Relaxed structures: Pnma TiSi(210) on Pnna GeAsSe(001)

1 cell of TiSi(210) on 1 of GeAsSe(001), with [001] along [100]; the film is strained by +4.6% and +2.1% in the plane and −1.0% along its normal. The learned potential PET-MAD placed the film on the substrate, for up to three pairs of terminations. DFT then relaxed up to 6 Å on each side of the interface, with the rest of the substrate held and the rest of the film rigid, and the same atoms of each slab alone.

The interface (16 As, 16 Ge, 16 Se, 20 Si and 20 Ti atoms), relaxed in r2SCAN+rVV10:
88
Lattice="5.0911 0 0 0 10.1889 0 0 0 48" pbc="T T F"
Se 4.739 1.583 7.186
Se 2.9 8.609 7.184
As 2.148 4.232 7.461
As 0.402 5.965 7.46
Ge 3.823 0 8.668
Ge 1.03 2.556 8.86
Ge 1.521 7.64 8.862
Ge 3.821 5.096 9.064
As 2.145 0.879 10.26
As 0.406 9.315 10.266
Se 4.718 3.491 10.54
Se 2.925 6.698 10.539
Se 2.181 3.502 13.163
Se 0.365 6.687 13.163
As 4.691 0.873 13.398
As 2.945 9.316 13.398
Ge 1.273 5.094 14.648
Ge 3.595 2.547 14.824
Ge 4.041 7.642 14.824
Ge 1.273 0 15
As 4.691 4.222 16.25
As 2.945 5.967 16.25
Se 2.181 1.592 16.485
Se 0.365 8.597 16.485
Se 4.726 1.592 19.084
Se 2.91 8.597 19.084
As 2.146 4.222 19.319
As 0.4 5.967 19.319
Ge 3.818 0 20.57
Ge 1.05 2.547 20.746
Ge 1.496 7.642 20.746
Ge 3.818 5.094 20.921
As 2.146 0.873 22.172
As 0.4 9.316 22.172
Se 4.726 3.502 22.407
Se 2.91 6.687 22.407
Se 2.261 3.64 25.047
As 4.664 0.842 25.136
Se 0.364 6.594 25.056
As 2.962 9.276 25.106
Ge 3.639 2.531 26.646
Ge 1.219 5.053 26.64
Ge 4.014 7.649 26.633
Ge 1.26 10.102 26.674
Se 1.816 1.765 28.083
As 2.969 5.987 28.132
Se 0.628 8.39 28.235
As 4.603 4.182 28.273
Si 2.098 4.18 30.42
Si 3.103 9.271 30.405
Ti 1.979 1.554 30.642
Ti 3.237 6.644 30.66
Si 4.569 0.937 30.958
Ti 4.585 3.626 31.002
Si 0.639 6.042 31.018
Ti 0.633 8.707 30.973
Si 3.222 1.93 32.796
Si 2.001 7.038 32.804
Ti 1.993 4.357 32.959
Ti 3.225 9.456 32.958
Ti 0.716 1.331 33.387
Ti 4.504 6.426 33.4
Si 4.619 3.754 33.561
Si 0.598 8.855 33.552
Si 3.155 4.757 35.203
Si 2.058 9.852 35.2
Ti 3.229 2.077 35.34
Ti 1.983 7.174 35.34
Ti 0.688 4.147 35.809
Ti 4.527 9.24 35.808
Si 0.603 1.472 35.957
Si 4.613 6.566 35.957
Si 2.083 2.441 37.571
Si 3.131 7.536 37.569
Ti 3.256 4.867 37.753
Ti 1.954 9.961 37.754
Ti 4.536 1.829 38.228
Ti 0.677 6.925 38.229
Si 0.665 4.252 38.331
Si 4.549 9.346 38.33
Ti 1.998 2.517 40.058
Ti 3.218 7.611 40.057
Si 3.207 0.119 40.188
Si 2.008 5.215 40.191
Ti 4.5 4.569 40.444
Ti 0.713 9.662 40.443
Si 4.631 1.963 40.848
Si 0.584 7.054 40.851

The strained slab of Pnma TiSi(210) alone (20 Si and 20 Ti atoms), relaxed in r2SCAN+rVV10:
40
Lattice="5.0911 0 0 0 10.1889 0 0 0 24" pbc="T T F"
Si 2.114 4.186 6.741
Si 3.117 9.28 6.741
Ti 1.956 1.572 7.111
Ti 3.275 6.666 7.112
Si 4.565 0.933 7.361
Si 0.665 6.027 7.361
Ti 4.559 3.622 7.508
Ti 0.671 8.716 7.508
Si 3.226 1.917 9.224
Si 2.004 7.012 9.224
Ti 1.994 4.327 9.358
Ti 3.237 9.422 9.357
Ti 0.728 1.308 9.801
Ti 4.503 6.403 9.801
Si 4.629 3.728 10.005
Si 0.602 8.822 10.005
Si 3.158 4.722 11.619
Si 2.073 9.816 11.619
Ti 3.238 2.034 11.763
Ti 1.992 7.13 11.763
Ti 0.696 4.103 12.232
Ti 4.535 9.196 12.231
Si 0.612 1.428 12.38
Si 4.622 6.522 12.38
Si 2.091 2.398 13.993
Si 3.139 7.493 13.992
Ti 3.264 4.823 14.176
Ti 1.962 9.917 14.177
Ti 4.544 1.785 14.651
Ti 0.685 6.881 14.652
Si 0.674 4.208 14.754
Si 4.557 9.303 14.752
Ti 2.006 2.473 16.481
Ti 3.226 7.568 16.48
Si 3.215 0.076 16.611
Si 2.016 5.171 16.614
Ti 4.508 4.525 16.867
Ti 0.722 9.618 16.866
Si 4.639 1.919 17.271
Si 0.593 7.01 17.274
